Relaxed structures: CaSnO3/PbTiO3 on Y0.5Bi0.5ScO3(001)

Each layer is strained to the substrate's lattice, and an alloy is one ordered cell. In a superlattice, the layers' middles were held while the interfaces relaxed.

Bulk PbTiO3, strained in its (001) plane, started from a⁻a⁻c⁻ tilts (PbTiO3), relaxed in r2SCAN:
{"group": "C2/c", "cell": {"a": 9.608, "b": 5.636, "c": 5.636, "beta": 125.91}, "sites": [["O", "4e", 0, 0.224, 0.75], ["O", "8f", 0.2355, 0.4993, 0.7349], ["Pb", "4e", 0, 0.2535, 0.25], ["Ti", "4c", 0.25, 0.25, 0]]}

A superlattice of the two layers (11 Ca, 72 O, 13 Pb, 11 Sn and 13 Ti atoms), relaxed in r2SCAN:
120
Lattice="5.636 0 0 0 5.636 0 0 0 46.9059" pbc="T T T"
Ti 2.775 2.747 0.108
Sn 0.006 5.591 0.075
O 4.028 1.3 0.377
O 4.362 4.043 0.393
Ca 5.591 2.582 1.933
Ca 2.86 5.358 1.932
O 0.545 0.201 2.019
O 2.322 2.965 1.965
O 3.927 1.115 3.522
O 4.511 3.941 3.515
Sn 2.827 2.808 3.949
Sn 5.619 0 3.958
O 1.682 4.482 4.346
O 1.131 1.672 4.367
Ca 2.747 0.267 5.891
O 3.409 2.596 5.904
Ca 0.067 3.087 5.899
O 5.043 5.412 5.907
O 1.131 1.678 7.439
O 1.687 4.496 7.439
Sn 0 0 7.86
Sn 2.818 2.818 7.86
O 3.949 1.14 8.281
O 4.505 3.958 8.281
O 0.582 0.215 9.825
Ca 5.574 2.547 9.825
O 2.236 3.033 9.825
Ca 2.88 5.365 9.825
O 3.949 1.14 11.369
O 4.505 3.958 11.369
Sn 0 0 11.789
Sn 2.818 2.818 11.789
O 1.131 1.678 12.21
O 1.687 4.496 12.21
Ca 2.756 0.271 13.754
O 3.4 2.603 13.754
Ca 0.062 3.089 13.754
O 5.054 5.421 13.754
O 1.131 1.675 15.279
O 1.684 4.499 15.303
Sn 5.629 0.008 15.713
Sn 2.814 2.815 15.71
O 3.941 1.139 16.138
O 4.498 3.964 16.146
O 0.564 0.237 17.672
Ca 5.561 2.571 17.705
O 2.232 3.011 17.664
Ca 2.863 5.355 17.676
O 3.934 1.152 19.242
O 4.459 3.985 19.257
Sn 5.627 0.009 19.627
Sn 2.778 2.805 19.631
O 1.658 4.496 19.932
O 1.05 1.741 20.042
O 3.248 2.757 21.636
Pb 2.78 0.146 21.677
Ca 0.006 3.054 21.736
O 5.316 5.458 21.655
O 1.29 1.448 23.33
O 1.462 4.187 23.368
Ti 5.611 0.167 23.54
Ti 2.862 2.974 23.534
O 4.176 1.309 23.713
O 4.292 4.108 23.722
Pb 2.83 0.256 25.54
O 2.653 2.699 25.499
Pb 0.036 3.073 25.509
O 0.178 5.533 25.498
O 4.223 1.328 27.347
O 4.236 4.153 27.345
Ti 0.011 0.148 27.445
Ti 2.828 2.969 27.443
O 1.426 1.325 27.563
O 1.404 4.146 27.558
Pb 2.819 0.19 29.413
O 2.961 2.735 29.394
Pb 0.015 3.008 29.409
O 5.497 5.553 29.395
O 1.409 1.409 31.232
O 1.409 4.227 31.232
Ti 0 0 31.342
Ti 2.818 2.818 31.342
O 4.227 1.409 31.451
O 4.227 4.227 31.451
O 0.144 0 33.287
Pb 2.836 0.001 33.287
O 2.674 2.818 33.287
Pb 5.618 2.819 33.287
O 4.227 1.409 35.123
O 4.227 4.227 35.123
Ti 0 0 35.233
Ti 2.818 2.818 35.233
O 1.409 1.409 35.342
O 1.409 4.227 35.342
O 5.492 0 37.178
Pb 0.018 2.817 37.178
O 2.962 2.818 37.178
Pb 2.8 5.635 37.178
O 1.4 1.492 39.02
O 1.416 4.312 39.017
Ti 2.83 2.69 39.129
Ti 5.627 5.511 39.113
O 4.229 1.474 39.215
O 4.227 4.295 39.214
O 0.138 0.118 41.073
Pb 0.028 2.573 41.06
O 2.679 2.945 41.072
Pb 2.8 5.378 41.062
O 4.244 1.503 42.894
O 4.219 4.315 42.904
Ti 5.616 5.506 43.005
O 1.396 1.518 43.124
Ti 2.84 2.677 43.05
O 1.415 4.332 43.134
Pb 0.007 2.652 44.915
Pb 2.79 5.423 44.931
O 5.428 0.137 44.95
O 3.019 2.91 44.984
O 1.242 1.658 46.766
O 1.658 4.418 46.766
